Relaxed structures: Fm-3m TiN(100) on R-3m KHoS2(10-14)

12 cells of TiN(100) on 3 of KHoS2(10-14), with [011] along [20-2-1]; the film is strained by +0.2% and −4.1% in the plane and +0.8% along its normal. The learned potential PET-MAD placed the film on the substrate, for up to three pairs of terminations. DFT then relaxed up to 6 Å on each side of the interface, with the rest of the substrate held and the rest of the film rigid, and the same atoms of each slab alone.

The interface (21 Ho, 21 K, 72 N, 42 S and 72 Ti atoms), relaxed in r2SCAN+rVV10:
228
Lattice="0 8.6145 0 -11.9987 0 0 0 0 44.8" pbc="T T F"
K -11.993 6.004 6.767
K -7.993 6.004 6.767
K -3.994 6.004 6.767
S -9.996 8.479 6.763
S -5.997 8.479 6.763
S -1.997 8.479 6.763
S -9.997 3.525 7.117
S -5.998 3.525 7.117
S -1.998 3.525 7.117
Ho -7.999 1.606 7.15
Ho -3.999 1.606 7.15
Ho 0 1.606 7.15
S -7.998 1.724 9.798
S -3.999 1.724 9.798
S 0.001 1.724 9.798
Ho -9.999 3.644 9.867
Ho -6 3.644 9.867
Ho -2 3.644 9.867
K -9.997 7.886 9.87
K -5.997 7.886 9.87
K -1.998 7.886 9.87
S -7.999 5.494 10.046
S -4 5.494 10.046
S 0 5.494 10.046
S -9.999 3.63 12.646
S -5.999 3.63 12.646
S -2 3.63 12.646
K -7.999 1.187 12.83
K -4 1.187 12.83
K 0 1.187 12.83
Ho -7.999 5.494 12.83
Ho -4 5.494 12.83
Ho 0 5.494 12.83
S -9.999 7.358 13.014
S -5.999 7.358 13.014
S -2 7.358 13.014
S -7.999 5.487 15.57
S -4 5.487 15.57
S 0 5.487 15.57
K -9.999 3.044 15.754
K -5.999 3.044 15.754
K -2 3.044 15.754
Ho -9.999 7.351 15.754
Ho -5.999 7.351 15.754
Ho -2 7.351 15.754
S -7.999 0.601 15.938
S -4 0.601 15.938
S 0 0.601 15.938
S -9.999 7.344 18.494
S -5.999 7.344 18.494
S -2 7.344 18.494
Ho -7.999 0.593 18.678
Ho -4 0.593 18.678
Ho 0 0.593 18.678
K -7.999 4.901 18.678
K -4 4.901 18.678
K 0 4.901 18.678
S -9.999 2.458 18.862
S -5.999 2.458 18.862
S -2 2.458 18.862
S -11.992 0.597 21.418
S -8.005 0.598 21.418
S -3.999 0.611 21.433
Ho -9.998 2.479 21.604
Ho -6.032 2.464 21.616
Ho -1.966 2.464 21.615
K -9.998 6.756 21.564
K -6.027 6.769 21.591
K -1.971 6.769 21.59
S -11.981 4.315 21.759
S -8.016 4.316 21.759
S -3.999 4.33 21.763
S -9.998 2.469 24.405
S -6.031 2.53 24.385
S -1.966 2.529 24.385
Ho -3.997 4.388 24.395
K -11.973 0.052 24.465
K -8.023 0.052 24.465
K -3.998 0.062 24.478
Ho -11.925 4.382 24.544
Ho -8.072 4.382 24.544
S -9.999 6.237 24.587
S -6.074 6.161 24.654
S -1.922 6.162 24.653
N -11.564 4.362 26.988
N -8.441 4.362 26.989
Ti -10.002 2.885 27.216
Ti -10.002 5.851 27.172
N -11.53 1.472 27.253
N -8.475 1.472 27.254
N -5.476 1.469 27.348
N -2.531 1.469 27.347
N -5.452 4.359 27.284
N -2.555 4.359 27.281
Ti -6.917 5.841 27.307
Ti -1.09 5.841 27.305
N -11.537 7.266 27.267
N -8.468 7.266 27.268
Ti -6.936 2.897 27.358
Ti -1.071 2.897 27.356
N -5.467 7.279 27.384
N -2.54 7.279 27.383
Ti -10.002 0.06 27.464
Ti -6.987 0.062 27.52
Ti -1.02 0.062 27.519
Ti -4.004 2.907 27.494
Ti -4.004 5.832 27.489
Ti -4.003 0.064 27.581
N -10.003 2.946 29.338
Ti -11.492 4.377 29.283
Ti -8.514 4.377 29.285
N -10.003 5.795 29.342
N -10.003 0.059 29.423
Ti -11.495 1.529 29.435
Ti -8.511 1.529 29.435
N -7.013 2.942 29.397
N -0.994 2.942 29.396
N -7.011 5.798 29.398
N -0.996 5.798 29.397
Ti -11.496 7.2 29.429
Ti -8.51 7.2 29.429
N -7.018 0.061 29.469
N -4.003 0.061 29.518
N -0.989 0.061 29.468
Ti -5.514 1.509 29.52
Ti -2.492 1.509 29.519
N -4.003 2.94 29.461
Ti -5.523 4.372 29.454
Ti -2.483 4.372 29.453
N -4.003 5.799 29.464
Ti -5.518 7.226 29.516
Ti -2.489 7.226 29.515
Ti -10.002 0.063 31.515
Ti -7.012 0.063 31.543
Ti -0.994 0.063 31.542
Ti -10.002 2.941 31.498
Ti -7.016 2.939 31.517
Ti -4.003 2.935 31.548
Ti -0.99 2.939 31.516
N -11.496 4.37 31.53
N -8.509 4.37 31.53
Ti -10.002 5.798 31.506
Ti -7.015 5.799 31.524
Ti -4.003 5.804 31.546
Ti -0.991 5.799 31.524
Ti -4.003 0.064 31.571
N -11.495 1.504 31.576
N -8.51 1.504 31.576
N -5.509 1.502 31.614
N -2.497 1.502 31.614
N -5.509 4.37 31.587
N -2.498 4.37 31.586
N -11.495 7.235 31.575
N -8.509 7.235 31.575
N -5.509 7.238 31.614
N -2.497 7.238 31.614
N -10.001 0.062 33.674
N -7.002 0.062 33.674
N -4.002 0.062 33.674
N -1.002 0.062 33.674
Ti -11.502 1.499 33.706
Ti -8.503 1.499 33.706
Ti -5.503 1.499 33.706
Ti -2.503 1.499 33.706
N -10.001 2.934 33.674
N -7.002 2.934 33.674
N -4.002 2.934 33.674
N -1.002 2.934 33.674
Ti -11.502 4.371 33.706
Ti -8.503 4.371 33.706
Ti -5.503 4.371 33.706
Ti -2.503 4.371 33.706
N -10.001 5.805 33.674
N -7.002 5.805 33.674
N -4.002 5.805 33.674
N -1.002 5.805 33.674
Ti -11.502 7.242 33.706
Ti -8.503 7.242 33.706
Ti -5.503 7.242 33.706
Ti -2.503 7.242 33.706
Ti -10.005 0.062 35.795
Ti -7.005 0.062 35.795
Ti -4.005 0.062 35.795
Ti -1.006 0.062 35.795
N -11.502 1.498 35.817
N -8.503 1.498 35.817
N -5.503 1.498 35.817
N -2.503 1.498 35.817
Ti -10.005 2.933 35.795
Ti -7.005 2.933 35.795
Ti -4.005 2.933 35.795
Ti -1.006 2.933 35.795
N -11.502 4.369 35.817
N -8.503 4.369 35.817
N -5.503 4.369 35.817
N -2.503 4.369 35.817
Ti -10.005 5.805 35.795
Ti -7.005 5.805 35.795
Ti -4.005 5.805 35.795
Ti -1.006 5.805 35.795
N -11.502 7.241 35.817
N -8.503 7.241 35.817
N -5.503 7.241 35.817
N -2.503 7.241 35.817
Ti -11.502 1.497 37.816
Ti -8.502 1.497 37.816
Ti -5.503 1.497 37.816
Ti -2.503 1.497 37.816
Ti -11.502 4.369 37.816
Ti -8.502 4.369 37.816
Ti -5.503 4.369 37.816
Ti -2.503 4.369 37.816
Ti -11.502 7.24 37.816
Ti -8.502 7.24 37.816
Ti -5.503 7.24 37.816
Ti -2.503 7.24 37.816
N -10.001 0.063 38.02
N -7.002 0.063 38.02
N -4.002 0.063 38.02
N -1.002 0.063 38.02
N -10.001 2.935 38.02
N -7.002 2.935 38.02
N -4.002 2.935 38.02
N -1.002 2.935 38.02
N -10.001 5.806 38.02
N -7.002 5.806 38.02
N -4.002 5.806 38.02
N -1.002 5.806 38.02

The strained slab of Fm-3m TiN(100) alone (72 N and 72 Ti atoms), relaxed in r2SCAN+rVV10:
144
Lattice="0 8.6145 0 -11.9987 0 0 0 0 24" pbc="T T F"
N -11.502 1.507 6.622
N -8.502 1.507 6.622
N -5.503 1.507 6.622
N -2.503 1.507 6.622
N -11.502 4.379 6.622
N -8.502 4.378 6.622
N -5.503 4.379 6.622
N -2.503 4.379 6.622
N -11.502 7.25 6.622
N -8.502 7.25 6.622
N -5.503 7.25 6.622
N -2.503 7.25 6.622
Ti -10.002 0.071 6.81
Ti -7.002 0.071 6.81
Ti -4.003 0.071 6.81
Ti -1.003 0.071 6.81
Ti -10.002 2.943 6.81
Ti -7.002 2.943 6.81
Ti -4.003 2.943 6.81
Ti -1.003 2.943 6.81
Ti -10.002 5.814 6.81
Ti -7.003 5.814 6.81
Ti -4.003 5.814 6.81
Ti -1.003 5.814 6.81
N -10.002 0.071 8.796
N -7.002 0.071 8.796
N -4.003 0.071 8.796
N -1.003 0.071 8.796
Ti -11.502 1.507 8.84
Ti -8.502 1.507 8.84
Ti -5.503 1.507 8.84
Ti -2.503 1.507 8.84
N -10.002 2.943 8.796
N -7.002 2.943 8.796
N -4.003 2.943 8.796
N -1.003 2.943 8.796
Ti -11.502 4.379 8.84
Ti -8.502 4.379 8.84
Ti -5.503 4.379 8.84
Ti -2.503 4.379 8.84
N -10.002 5.814 8.796
N -7.002 5.814 8.796
N -4.003 5.814 8.796
N -1.003 5.814 8.796
Ti -11.502 7.25 8.84
Ti -8.502 7.25 8.84
Ti -5.503 7.25 8.84
Ti -2.503 7.25 8.84
Ti -10.002 0.071 10.893
Ti -7.002 0.072 10.893
Ti -4.002 0.071 10.893
Ti -1.003 0.071 10.893
Ti -10.002 2.943 10.893
Ti -7.002 2.943 10.893
Ti -4.002 2.943 10.893
Ti -1.003 2.943 10.893
Ti -10.002 5.814 10.893
Ti -7.002 5.814 10.893
Ti -4.002 5.814 10.893
Ti -1.003 5.814 10.893
N -11.501 1.507 10.965
N -8.502 1.508 10.965
N -5.502 1.507 10.965
N -2.502 1.507 10.965
N -11.501 4.379 10.966
N -8.502 4.379 10.966
N -5.502 4.379 10.966
N -2.502 4.379 10.966
N -11.501 7.25 10.966
N -8.502 7.25 10.966
N -5.502 7.25 10.965
N -2.502 7.25 10.966
N -10.001 0.071 13.05
N -7.001 0.071 13.05
N -4.002 0.071 13.05
N -1.002 0.071 13.05
Ti -11.502 1.508 13.082
Ti -8.502 1.508 13.082
Ti -5.503 1.508 13.082
Ti -2.503 1.508 13.082
N -10.001 2.942 13.05
N -7.001 2.942 13.05
N -4.002 2.942 13.05
N -1.002 2.942 13.05
Ti -11.502 4.38 13.082
Ti -8.502 4.38 13.082
Ti -5.503 4.38 13.082
Ti -2.503 4.38 13.082
N -10.001 5.814 13.05
N -7.001 5.814 13.05
N -4.002 5.814 13.05
N -1.002 5.814 13.05
Ti -11.502 7.251 13.082
Ti -8.502 7.251 13.082
Ti -5.503 7.251 13.082
Ti -2.503 7.251 13.082
Ti -10.004 0.071 15.171
Ti -7.005 0.071 15.171
Ti -4.005 0.071 15.171
Ti -1.005 0.071 15.171
N -11.502 1.506 15.193
N -8.502 1.506 15.193
N -5.503 1.506 15.193
N -2.503 1.506 15.193
Ti -10.004 2.942 15.171
Ti -7.005 2.942 15.171
Ti -4.005 2.942 15.171
Ti -1.005 2.942 15.171
N -11.502 4.378 15.193
N -8.502 4.378 15.193
N -5.503 4.378 15.193
N -2.503 4.378 15.193
Ti -10.004 5.814 15.171
Ti -7.005 5.814 15.171
Ti -4.005 5.814 15.171
Ti -1.005 5.814 15.171
N -11.502 7.249 15.193
N -8.502 7.249 15.193
N -5.503 7.249 15.193
N -2.503 7.249 15.193
Ti -11.502 1.506 17.192
Ti -8.502 1.506 17.192
Ti -5.503 1.506 17.192
Ti -2.503 1.506 17.192
Ti -11.502 4.378 17.192
Ti -8.502 4.378 17.192
Ti -5.503 4.378 17.192
Ti -2.503 4.378 17.192
Ti -11.502 7.249 17.192
Ti -8.502 7.249 17.192
Ti -5.503 7.249 17.192
Ti -2.503 7.249 17.192
N -10.001 0.072 17.396
N -7.002 0.072 17.396
N -4.002 0.072 17.396
N -1.002 0.072 17.396
N -10.001 2.943 17.396
N -7.002 2.943 17.396
N -4.002 2.943 17.396
N -1.002 2.943 17.396
N -10.001 5.815 17.396
N -7.002 5.815 17.396
N -4.002 5.815 17.396
N -1.002 5.815 17.396
